Relaxed structures: Cu10Sn3 with Pt on 6 of 20 Cu sites and Pb on 1 of 6 Sn sites

The cell and atoms relaxed within their starting symmetry. The learned potential PET-MAD chose the sites of any additives.

The crystal (Cu14PbPt6Sn5), relaxed in r2SCAN:
26
Lattice="7.4016 0.0136 0.0072 -3.689 6.3634 -0.003 0.0075 0.0011 8.21" pbc="T T T"
Cu -0.019 4.212 0.343
Pt 4.893 0.105 0.541
Pt 1.452 2.031 0.519
Pt 4.75 4.241 0.548
Pb -0.989 2.043 1.912
Cu 3.719 2.128 1.921
Sn 2.379 4.42 1.911
Sn -1.335 6.19 1.905
Cu 4.862 0.137 3.295
Cu 1.459 2.085 3.286
Cu 4.816 4.147 3.28
Cu 0.007 4.241 3.476
Cu 7.396 0.022 3.873
Cu 3.733 2.13 4.462
Pt -1.081 2.222 4.742
Pt 2.336 4.327 4.671
Pt -1.227 6.219 4.664
Sn 5.061 0.179 6.009
Sn 1.334 1.958 6.003
Cu 0.016 4.277 6.047
Sn 4.739 4.295 6.005
Cu -1.123 2.272 7.384
Cu 2.312 4.288 7.379
Cu -1.172 6.207 7.373
Cu 3.753 2.138 7.534
Cu 7.382 0.053 7.842
